Relaxed structures: Fm-3m YB12(100) on Pnma YScO3(100)

3 cells of YB12(100) on 2 of YScO3(100), with [011] along [001]; the film is strained by +2.3% and −0.7% in the plane and −0.3% along its normal. The learned potential PET-MAD placed the film on the substrate, for up to three pairs of terminations. DFT then relaxed up to 6 Å on each side of the interface, with the rest of the substrate held and the rest of the film rigid, and the same atoms of each slab alone.

The interface (108 B, 84 O, 28 Sc and 37 Y atoms), relaxed in r2SCAN+rVV10:
257
Lattice="5.4169 0 0 0 15.7767 0 0 0 43.2" pbc="T T F"
O 3.432 0.138 6.642
O 3.432 3.809 6.64
O 3.432 8.026 6.642
O 3.432 11.697 6.64
O 0.574 1.974 7.088
O 0.574 9.863 7.088
Y 2.796 5.918 7.314
Y 2.796 13.806 7.314
Sc 5.248 0.116 7.498
Sc 5.247 3.831 7.497
Sc 5.248 8.004 7.498
Sc 5.247 11.719 7.497
Y 2.654 1.975 7.652
O 4.911 5.918 7.651
Y 2.654 9.864 7.652
O 4.911 13.807 7.651
O 1.573 4.487 8.597
O 1.574 7.346 8.597
O 1.573 12.375 8.597
O 1.574 15.235 8.597
O 4.4 0.506 9.246
O 4.399 3.435 9.244
O 4.4 8.395 9.246
O 4.399 11.324 9.244
O 1.989 1.973 9.919
Y 0.148 5.917 9.912
O 1.989 9.861 9.919
Y 0.148 13.806 9.912
Sc 2.673 0.02 10.281
Sc 2.672 3.925 10.282
Sc 2.673 7.908 10.281
Sc 2.672 11.813 10.282
O 3.386 5.917 10.529
O 3.386 13.805 10.529
Y 5.303 1.973 10.672
Y 5.303 9.861 10.672
O 1.044 4.484 11.427
O 1.046 7.349 11.427
O 1.044 12.373 11.427
O 1.046 15.237 11.427
O 3.734 0.532 12.038
O 3.734 3.413 12.038
O 3.734 8.42 12.038
O 3.734 11.301 12.038
O 0.702 1.972 12.814
Y 2.606 5.916 12.776
O 0.702 9.86 12.814
Y 2.606 13.805 12.776
Sc 0 0 13.14
Sc 0 3.944 13.14
Sc 0 7.888 13.14
Sc 0 11.832 13.14
Y 2.811 1.972 13.504
O 4.715 5.916 13.466
Y 2.811 9.86 13.504
O 4.715 13.805 13.466
O 1.683 4.476 14.242
O 1.683 7.357 14.242
O 1.683 12.364 14.242
O 1.683 15.245 14.242
O 4.392 0.532 14.896
O 4.392 3.413 14.896
O 4.392 8.42 14.896
O 4.392 11.301 14.896
Y 0.102 5.916 15.633
Y 0.102 13.805 15.633
O 2.006 1.972 15.671
O 2.006 9.86 15.671
Sc 2.708 0 15.997
Sc 2.708 3.944 15.997
Sc 2.708 7.888 15.997
Sc 2.708 11.832 15.997
O 3.41 5.916 16.323
O 3.41 13.805 16.323
Y 5.314 1.972 16.361
Y 5.314 9.86 16.361
O 1.025 4.476 17.099
O 1.025 7.357 17.099
O 1.025 12.364 17.099
O 1.025 15.245 17.099
O 3.734 0.532 17.753
O 3.734 3.413 17.753
O 3.734 8.42 17.753
O 3.734 11.301 17.753
O 0.702 1.972 18.529
Y 2.606 5.916 18.491
O 0.702 9.86 18.529
Y 2.606 13.805 18.491
Sc 0 0 18.855
Sc 0 3.944 18.855
Sc 0 7.888 18.855
Sc 0 11.832 18.855
Y 2.811 1.972 19.218
O 4.715 5.916 19.181
Y 2.811 9.86 19.218
O 4.715 13.805 19.181
O 1.683 4.476 19.956
O 1.683 7.357 19.956
O 1.683 12.364 19.956
O 1.683 15.245 19.956
O 4.375 0.521 20.574
O 4.38 3.383 20.56
O 4.37 8.454 20.568
O 4.386 11.294 20.615
Y 0.135 5.909 21.34
O 2.003 9.868 21.432
Y 0.117 13.823 21.383
O 2.05 1.976 21.481
Sc 2.701 7.91 21.643
Sc 2.738 3.957 21.665
Sc 2.72 11.841 21.723
Sc 2.72 15.752 21.706
O 3.422 5.938 21.897
Y 5.294 1.948 22.078
Y 5.29 9.822 22.105
O 3.428 13.791 22.081
O 1.075 4.51 22.837
O 1.028 7.376 22.792
O 1.052 15.253 22.841
O 1.057 12.396 22.894
O 3.881 0.519 23.372
O 3.871 3.526 23.356
O 3.787 8.297 23.41
O 3.779 11.24 23.439
Y 2.635 6.024 23.98
O 0.537 2.045 24.234
Y 2.545 13.851 24.204
O 0.562 9.837 24.306
Y 2.681 2.031 24.526
Sc 5.381 11.79 24.631
Sc 0.029 3.986 24.666
Sc 5.368 7.843 24.716
Sc 5.345 0.116 24.811
Y 2.719 9.719 24.756
O 4.671 5.869 24.958
O 4.704 13.794 24.97
O 1.956 4.474 25.337
O 1.924 15.693 25.275
O 1.81 7.581 25.415
O 1.794 12.179 25.677
B 4.05 5.987 26.446
B 4.343 13.272 26.377
B 2.456 5.122 26.496
B 2.259 0.436 26.604
B 4.334 2.479 26.749
B 2.468 7.849 26.654
B 2.347 11.197 26.743
B 4 11.474 26.715
B 3.993 0.894 26.817
B 4.098 7.878 26.752
B 2.668 12.933 26.778
B 2.703 2.157 26.951
B 5.382 3.454 27.681
B 5.067 5.16 27.738
B 1.329 10.233 27.731
B 5.297 13.978 27.682
B 1.383 4.825 27.784
B 5.144 8.691 27.768
B 1.323 15.456 27.823
B 1.5 8.497 27.939
B 4.975 10.496 27.857
B 4.987 15.674 27.87
B 1.636 13.732 27.963
B 1.683 3.083 28.073
B 0.545 0.674 29.144
B 0.518 2.362 29.144
B 4.263 4.236 29.062
B 0.569 5.93 29.072
Y 3.312 6.838 29.093
B 0.541 7.639 29.096
B 2.37 9.523 29.114
B 4.137 9.502 29.089
B 0.572 11.225 29.116
B 0.524 12.921 29.102
B 4.209 14.683 29.109
B 2.493 4.231 29.155
Y 3.266 12.048 29.213
B 2.434 14.727 29.15
Y 3.349 1.509 29.262
B 1.533 3.274 30.311
B 5.037 8.526 30.318
B 1.471 8.559 30.346
B 5.089 3.284 30.355
B 5.153 5.047 30.421
B 1.529 5.099 30.36
B 5.104 10.315 30.406
B 1.486 10.358 30.389
B 1.479 13.805 30.356
B 5.072 13.779 30.362
B 5.12 15.544 30.428
B 1.516 15.604 30.373
B 2.38 0.655 31.616
B 4.214 0.65 31.622
B 2.39 2.435 31.571
B 4.197 2.434 31.573
B 2.38 5.914 31.616
B 4.214 5.909 31.622
B 2.39 7.694 31.571
B 4.197 7.693 31.573
B 2.38 11.173 31.616
B 4.214 11.168 31.622
B 2.39 12.953 31.571
B 4.197 12.952 31.573
B 5.154 1.62 32.827
B 3.272 3.301 32.847
B 3.249 4.992 32.832
B 5.154 6.879 32.827
B 3.272 8.559 32.847
B 3.249 10.251 32.832
B 5.154 12.138 32.827
B 3.272 13.818 32.847
B 3.249 15.51 32.832
B 1.486 1.599 32.856
Y 0.597 4.171 32.853
B 1.486 6.858 32.856
Y 0.597 9.43 32.853
B 1.486 12.117 32.856
Y 0.597 14.688 32.853
B 4.241 0.628 33.968
B 4.241 5.887 33.968
B 4.241 11.146 33.968
B 2.414 0.654 34.11
B 4.209 2.413 34.114
B 2.414 5.913 34.11
B 4.209 7.672 34.114
B 2.414 11.172 34.11
B 4.209 12.93 34.114
B 2.406 2.43 34.155
B 2.406 7.689 34.155
B 2.406 12.948 34.155
B 5.153 5.021 35.136
B 5.153 10.28 35.136
B 5.153 15.539 35.136
B 5.053 3.264 35.386
B 1.518 5.116 35.4
B 5.053 8.523 35.386
B 1.518 10.375 35.4
B 5.053 13.782 35.386
B 1.518 15.634 35.4
B 1.595 3.2 35.493
B 1.595 8.459 35.493
B 1.595 13.718 35.493
B 0.486 2.137 36.339
B 2.692 4.291 36.321
B 0.486 7.396 36.339
B 2.692 9.55 36.321
B 0.486 12.655 36.339
B 2.692 14.809 36.321
Y 3.301 1.576 36.47
Y 3.301 6.835 36.47
Y 3.301 12.094 36.47
B 0.273 0.493 36.599
B 4.378 4.46 36.566
B 0.273 5.752 36.599
B 4.378 9.719 36.566
B 0.273 11.011 36.599
B 4.378 14.978 36.566

The strained slab of Fm-3m YB12(100) alone (108 B and 9 Y atoms), relaxed in r2SCAN+rVV10:
117
Lattice="5.4169 0 0 0 15.7767 0 0 0 23.04" pbc="T T F"
B 2.676 0.914 6.54
B 2.676 6.173 6.54
B 2.676 11.432 6.54
B 4.24 0.515 6.643
B 4.241 5.773 6.643
B 4.241 11.032 6.643
B 3.839 2.126 6.692
B 2.226 2.477 6.661
B 3.84 7.385 6.692
B 2.226 7.735 6.661
B 3.839 12.644 6.692
B 2.226 12.994 6.661
B 1.232 3.482 7.478
B 5.296 4.843 7.47
B 1.232 8.741 7.477
B 5.296 10.102 7.471
B 1.232 14 7.478
B 5.295 15.361 7.47
B 1.596 5.188 7.574
B 1.596 10.447 7.574
B 1.596 15.706 7.574
B 4.919 3.133 7.705
B 4.919 8.392 7.705
B 4.919 13.651 7.705
B 0.613 0.668 8.883
B 0.602 2.384 8.894
B 2.368 4.246 8.881
B 4.153 4.238 8.896
B 0.613 5.928 8.883
B 0.602 7.644 8.894
B 2.368 9.505 8.881
B 4.153 9.496 8.896
B 0.613 11.187 8.883
B 0.602 12.902 8.894
B 2.368 14.763 8.881
B 4.153 14.755 8.896
Y 3.27 1.558 9.109
Y 3.27 6.817 9.109
Y 3.27 12.076 9.109
B 1.501 3.274 10.136
B 1.501 8.533 10.136
B 1.501 13.792 10.136
B 5.085 3.303 10.16
B 1.452 5.052 10.228
B 5.067 5.094 10.167
B 5.085 8.562 10.16
B 1.452 10.311 10.228
B 5.067 10.352 10.167
B 5.085 13.821 10.16
B 1.452 15.57 10.228
B 5.067 15.611 10.167
B 2.373 0.666 11.425
B 4.207 0.662 11.432
B 2.383 2.447 11.38
B 4.191 2.445 11.383
B 2.373 5.925 11.425
B 4.207 5.92 11.432
B 2.383 7.706 11.38
B 4.191 7.704 11.383
B 2.373 11.184 11.425
B 4.207 11.179 11.432
B 2.383 12.964 11.38
B 4.191 12.963 11.383
B 5.147 1.631 12.636
B 3.242 5.004 12.642
B 5.147 6.89 12.636
B 3.242 10.263 12.642
B 5.147 12.149 12.636
B 3.242 15.522 12.642
B 1.479 1.611 12.666
B 3.265 3.312 12.656
Y 0.59 4.182 12.662
B 1.479 6.87 12.666
B 3.265 8.571 12.656
Y 0.59 9.441 12.662
B 1.479 12.128 12.666
B 3.265 13.83 12.656
Y 0.59 14.7 12.662
B 4.234 0.639 13.777
B 4.234 5.898 13.777
B 4.234 11.157 13.777
B 2.407 0.665 13.92
B 4.202 2.424 13.923
B 2.407 5.924 13.92
B 4.202 7.683 13.923
B 2.407 11.183 13.92
B 4.202 12.942 13.923
B 2.399 2.442 13.964
B 2.399 7.701 13.964
B 2.399 12.96 13.964
B 5.146 5.032 14.946
B 5.146 10.291 14.946
B 5.146 15.55 14.946
B 5.046 3.275 15.196
B 1.511 5.127 15.21
B 5.046 8.534 15.196
B 1.511 10.386 15.21
B 5.046 13.793 15.196
B 1.511 15.645 15.21
B 1.588 3.211 15.302
B 1.588 8.47 15.302
B 1.588 13.729 15.302
B 0.479 2.148 16.149
B 2.685 4.302 16.13
B 0.479 7.407 16.149
B 2.685 9.561 16.13
B 0.479 12.666 16.149
B 2.685 14.82 16.13
Y 3.294 1.588 16.28
Y 3.294 6.847 16.28
Y 3.294 12.105 16.28
B 0.266 0.504 16.409
B 4.371 4.471 16.375
B 0.266 5.763 16.409
B 4.371 9.73 16.375
B 0.266 11.022 16.409
B 4.371 14.989 16.375

The interface (108 B, 84 O, 28 Sc and 37 Y atoms), relaxed in r2SCAN+rVV10:
257
Lattice="5.4169 0 0 0 15.7767 0 0 0 44.8" pbc="T T F"
O 3.432 0.138 7.211
O 3.432 3.809 7.21
O 3.432 8.026 7.211
O 3.432 11.697 7.21
O 0.574 1.974 7.658
O 0.574 9.863 7.658
Y 2.796 5.918 7.884
Y 2.796 13.806 7.884
Sc 5.248 0.116 8.068
Sc 5.247 3.831 8.067
Sc 5.248 8.004 8.068
Sc 5.247 11.719 8.067
Y 2.654 1.975 8.222
O 4.911 5.918 8.221
Y 2.654 9.864 8.222
O 4.911 13.807 8.221
O 1.573 4.487 9.166
O 1.574 7.346 9.166
O 1.573 12.375 9.166
O 1.574 15.235 9.166
O 4.4 0.506 9.815
O 4.399 3.435 9.813
O 4.4 8.395 9.815
O 4.399 11.324 9.813
O 1.989 1.973 10.489
Y 0.148 5.917 10.482
O 1.989 9.861 10.489
Y 0.148 13.806 10.482
Sc 2.673 0.02 10.851
Sc 2.672 3.925 10.852
Sc 2.673 7.908 10.851
Sc 2.672 11.813 10.852
O 3.386 5.917 11.098
O 3.386 13.805 11.098
Y 5.303 1.973 11.242
Y 5.303 9.861 11.242
O 1.044 4.484 11.997
O 1.046 7.349 11.997
O 1.044 12.373 11.997
O 1.046 15.237 11.997
O 3.734 0.532 12.608
O 3.734 3.413 12.608
O 3.734 8.42 12.608
O 3.734 11.301 12.608
Y 2.606 5.916 13.346
Y 2.606 13.805 13.346
O 0.702 1.972 13.384
O 0.702 9.86 13.384
Sc 0 0 13.71
Sc 0 3.944 13.71
Sc 0 7.888 13.71
Sc 0 11.832 13.71
O 4.715 5.916 14.036
O 4.715 13.805 14.036
Y 2.811 1.972 14.073
Y 2.811 9.86 14.073
O 1.683 4.476 14.811
O 1.683 7.357 14.811
O 1.683 12.364 14.811
O 1.683 15.245 14.811
O 4.392 0.532 15.465
O 4.392 3.413 15.465
O 4.392 8.42 15.465
O 4.392 11.301 15.465
O 2.006 1.972 16.241
Y 0.102 5.916 16.203
O 2.006 9.86 16.241
Y 0.102 13.805 16.203
Sc 2.708 0 16.567
Sc 2.708 3.944 16.567
Sc 2.708 7.888 16.567
Sc 2.708 11.832 16.567
Y 5.314 1.972 16.931
O 3.41 5.916 16.893
Y 5.314 9.86 16.931
O 3.41 13.805 16.893
O 1.025 4.476 17.669
O 1.025 7.357 17.669
O 1.025 12.364 17.669
O 1.025 15.245 17.669
O 3.734 0.532 18.323
O 3.734 3.413 18.323
O 3.734 8.42 18.323
O 3.734 11.301 18.323
O 0.702 1.972 19.098
Y 2.606 5.916 19.061
O 0.702 9.86 19.098
Y 2.606 13.805 19.061
Sc 0 0 19.424
Sc 0 3.944 19.424
Sc 0 7.888 19.424
Sc 0 11.832 19.424
Y 2.811 1.972 19.788
O 4.715 5.916 19.75
Y 2.811 9.86 19.788
O 4.715 13.805 19.75
O 1.683 4.476 20.526
O 1.683 7.357 20.526
O 1.683 12.364 20.526
O 1.683 15.245 20.526
O 4.337 0.545 21.124
O 4.337 3.4 21.125
O 4.432 8.419 21.218
O 4.431 11.301 21.217
O 1.996 1.972 21.914
Y 0.099 5.997 21.912
Y 0.1 13.725 21.912
O 2.044 9.861 22.043
Sc 2.685 0.013 22.247
Sc 2.685 3.933 22.248
Sc 2.746 7.885 22.314
Sc 2.747 11.836 22.312
Y 5.314 1.971 22.522
O 3.386 5.912 22.584
O 3.387 13.809 22.58
Y 5.336 9.862 22.771
O 0.909 4.425 23.221
O 0.911 15.297 23.222
O 1.094 7.406 23.466
O 1.096 12.315 23.465
O 3.579 0.527 24.048
O 3.574 3.415 24.049
O 3.901 8.447 24.046
O 3.902 11.279 24.044
O 0.53 1.973 24.672
Y 2.64 5.777 24.769
Y 2.645 13.945 24.763
Sc 5.341 3.954 24.918
Sc 5.346 15.768 24.921
O 4.742 5.861 25.298
Sc 0.064 7.723 25.288
O 0.686 9.861 25.298
Sc 0.067 12 25.292
O 4.746 13.861 25.296
Y 2.899 9.867 25.402
Y 2.552 1.972 25.576
O 1.637 4.189 25.911
O 1.645 15.53 25.913
O 1.975 7.394 26.167
O 1.983 12.331 26.162
B 1.654 7.319 27.615
B 1.655 12.393 27.609
B 3.852 0.376 27.821
B 5.069 1.963 27.845
B 3.842 3.532 27.813
B 3.944 8.916 27.816
B 3.927 10.755 27.812
Y 0.881 4.586 27.94
B 5.264 7.522 27.866
B 5.28 12.187 27.865
Y 0.882 15.107 27.937
Y 0.87 9.855 27.997
B 1.426 1.963 28.24
B 3.691 5.177 28.153
B 3.692 14.511 28.155
B 2.587 6.281 28.854
B 2.685 8.162 28.924
B 2.705 11.538 28.923
B 2.578 13.414 28.854
B 2.608 1.013 29.011
B 2.592 2.908 29.021
B 4.565 6.351 29.01
B 4.551 13.323 29.019
B 4.483 1.06 29.238
B 4.452 2.853 29.246
B 4.485 8.133 29.234
B 4.514 11.533 29.216
B 1.783 5.511 30.236
B 1.769 14.187 30.237
B 1.783 0.184 30.298
B 1.774 3.734 30.31
B 5.413 5.498 30.314
B 1.809 8.963 30.264
B 1.832 10.741 30.261
B 5.393 14.172 30.33
B 5.383 0.205 30.402
B 5.364 3.693 30.418
B 5.397 8.942 30.426
B 0.008 10.723 30.404
B 0.955 1.093 31.591
Y 3.6 1.951 31.591
B 0.947 2.794 31.581
B 2.702 4.669 31.558
B 4.474 4.663 31.593
B 0.946 6.352 31.581
Y 3.61 7.236 31.568
B 0.964 8.049 31.578
B 2.717 9.87 31.564
B 4.478 9.862 31.63
B 0.973 11.613 31.587
Y 3.606 12.45 31.566
B 0.94 13.309 31.569
B 2.702 15.069 31.553
B 4.469 15.06 31.59
B 1.825 3.686 32.821
B 5.41 3.683 32.824
B 1.825 8.945 32.821
B 5.41 8.942 32.824
B 1.825 14.204 32.821
B 5.41 14.201 32.824
B 0.008 0.206 32.871
B 1.818 0.21 32.865
B 0.008 5.465 32.871
B 1.818 5.468 32.865
B 0.008 10.724 32.871
B 1.818 10.727 32.865
B 4.501 2.815 34.04
B 4.501 8.074 34.04
B 4.501 13.333 34.04
B 4.548 1.041 34.097
B 2.728 1.076 34.079
B 2.696 2.857 34.069
B 2.728 6.335 34.079
B 4.548 6.3 34.097
B 2.696 8.116 34.069
B 2.728 11.594 34.079
B 4.548 11.559 34.097
B 2.696 13.375 34.069
Y 0.905 4.575 35.147
Y 0.905 9.834 35.147
Y 0.905 15.093 35.147
B 3.643 0.164 35.346
B 0.023 1.964 35.347
B 1.792 1.99 35.346
B 3.605 3.714 35.343
B 3.643 5.423 35.346
B 0.023 7.223 35.347
B 1.792 7.249 35.346
B 3.605 8.973 35.343
B 3.643 10.682 35.346
B 0.023 12.482 35.347
B 1.792 12.508 35.346
B 3.605 14.232 35.343
B 2.566 0.92 36.538
B 2.566 6.179 36.538
B 2.566 11.438 36.538
B 4.659 2.978 36.583
B 4.659 8.236 36.583
B 4.659 13.495 36.583
B 4.285 1.279 36.77
B 2.947 2.619 36.776
B 4.285 6.538 36.77
B 2.947 7.877 36.776
B 4.285 11.797 36.77
B 2.947 13.136 36.776
B 5.292 0.305 37.612
B 1.93 3.584 37.618
B 0.32 3.972 37.584
B 1.492 5.187 37.559
B 5.292 5.564 37.612
B 1.93 8.843 37.618
B 0.32 9.231 37.584
B 1.492 10.446 37.559
B 5.292 10.823 37.612
B 1.93 14.102 37.618
B 0.32 14.49 37.584
B 1.492 15.705 37.559

The strained slab of Fm-3m YB12(100) alone (108 B and 9 Y atoms), relaxed in r2SCAN+rVV10:
117
Lattice="5.4169 0 0 0 15.7767 0 0 0 23.04" pbc="T T F"
B 1.971 2.207 6.625
B 3.324 3.531 6.601
B 1.971 7.465 6.625
B 3.324 8.79 6.601
B 1.971 12.724 6.625
B 3.324 14.049 6.601
Y 0.93 4.591 6.751
Y 0.93 9.849 6.751
Y 0.93 15.108 6.751
B 0.274 2.036 6.895
B 3.536 5.18 6.888
B 0.274 7.295 6.895
B 3.536 10.439 6.888
B 0.274 12.554 6.895
B 3.536 15.698 6.888
B 4.631 0.956 7.717
B 4.631 6.215 7.717
B 4.631 11.474 7.717
B 2.676 1.057 7.824
B 4.517 2.867 7.816
B 2.676 6.316 7.824
B 4.517 8.126 7.816
B 2.676 11.575 7.824
B 4.517 13.385 7.816
B 2.716 2.827 8.044
B 2.716 8.086 8.044
B 2.716 13.345 8.044
B 0.027 0.183 9.056
B 1.823 0.217 9.104
B 5.399 3.671 9.106
B 0.027 5.442 9.056
B 1.823 5.476 9.104
B 5.399 8.93 9.106
B 0.027 10.701 9.056
B 1.823 10.735 9.104
B 5.399 14.189 9.106
B 1.818 3.682 9.21
B 1.818 8.941 9.21
B 1.818 14.2 9.21
B 0.871 1.079 10.366
Y 3.61 1.959 10.392
B 0.846 2.778 10.378
B 4.504 4.63 10.358
B 2.739 4.654 10.384
B 0.871 6.338 10.366
Y 3.61 7.217 10.392
B 0.846 8.037 10.378
B 2.739 9.912 10.384
B 4.504 9.889 10.358
B 0.871 11.597 10.366
Y 3.61 12.476 10.392
B 0.846 13.295 10.378
B 4.504 15.148 10.358
B 2.739 15.171 10.384
B 1.807 3.692 11.613
B 5.392 3.69 11.616
B 5.392 8.948 11.616
B 1.807 8.951 11.613
B 1.807 14.21 11.613
B 5.392 14.207 11.616
B 1.799 0.216 11.657
B 5.406 0.212 11.663
B 1.799 5.474 11.657
B 5.406 5.471 11.663
B 1.799 10.733 11.657
B 5.406 10.73 11.663
B 4.482 2.821 12.832
B 4.482 8.08 12.832
B 4.482 13.339 12.832
B 4.53 1.047 12.889
B 2.709 1.082 12.871
B 2.678 2.863 12.861
B 2.709 6.341 12.871
B 4.53 6.306 12.889
B 2.678 8.122 12.861
B 2.709 11.6 12.871
B 4.53 11.565 12.889
B 2.678 13.381 12.861
Y 0.886 4.581 13.939
Y 0.886 9.84 13.939
Y 0.886 15.099 13.939
B 3.624 0.17 14.138
B 0.004 1.97 14.139
B 1.773 1.996 14.138
B 3.587 3.72 14.136
B 3.624 5.429 14.138
B 0.004 7.229 14.139
B 1.773 7.255 14.138
B 3.587 8.979 14.136
B 3.624 10.688 14.138
B 0.004 12.488 14.139
B 1.773 12.514 14.138
B 3.587 14.238 14.136
B 2.547 0.926 15.33
B 2.547 6.185 15.33
B 2.547 11.444 15.33
B 4.641 2.984 15.375
B 4.641 8.243 15.375
B 4.641 13.501 15.375
B 4.267 1.285 15.562
B 2.928 2.624 15.568
B 4.267 6.544 15.562
B 2.928 7.883 15.568
B 4.267 11.803 15.562
B 2.928 13.142 15.568
B 5.273 0.311 16.404
B 1.911 3.59 16.41
B 0.302 3.978 16.376
B 1.473 5.193 16.351
B 5.273 5.57 16.404
B 1.911 8.849 16.41
B 0.302 9.237 16.376
B 1.473 10.452 16.351
B 5.273 10.829 16.404
B 1.911 14.108 16.41
B 0.302 14.496 16.376
B 1.473 15.711 16.351
